Relaxed point defects in Hf2MnIr (P4/mmm)

Each is one defect in a periodic cell, named by the atoms that it adds and removes. Nearby atoms may have rearranged, and its site needn't be the most stable one. Unless it was free, the lattice is the bulk crystal's, which may come from another functional.

One interstitial O atom (Hf8Ir4Mn4O), relaxed in r2SCAN with the lattice free:
17
Lattice="0 -0.0001 6.6749 4.4886 4.4888 -10.0124 -4.4886 4.4886 10.0125" pbc="T T T"
Hf 2.271 4.524 -4.977
Hf 2.271 4.525 -1.639
Mn 0.041 4.524 0.03
Hf 0.041 2.295 1.698
Hf 0.041 6.754 1.698
Mn 0.041 4.524 3.367
Hf 0.041 2.294 5.036
Hf -2.189 4.524 5.036
Hf 0.041 6.754 5.036
Ir -2.204 2.28 6.704
Ir -2.204 6.769 6.705
Hf -2.19 4.524 8.373
Ir -2.204 2.28 10.042
Ir -2.204 6.769 10.042
O -4.448 4.524 11.711
Mn -4.448 4.524 13.626
Mn -4.448 4.524 16.471
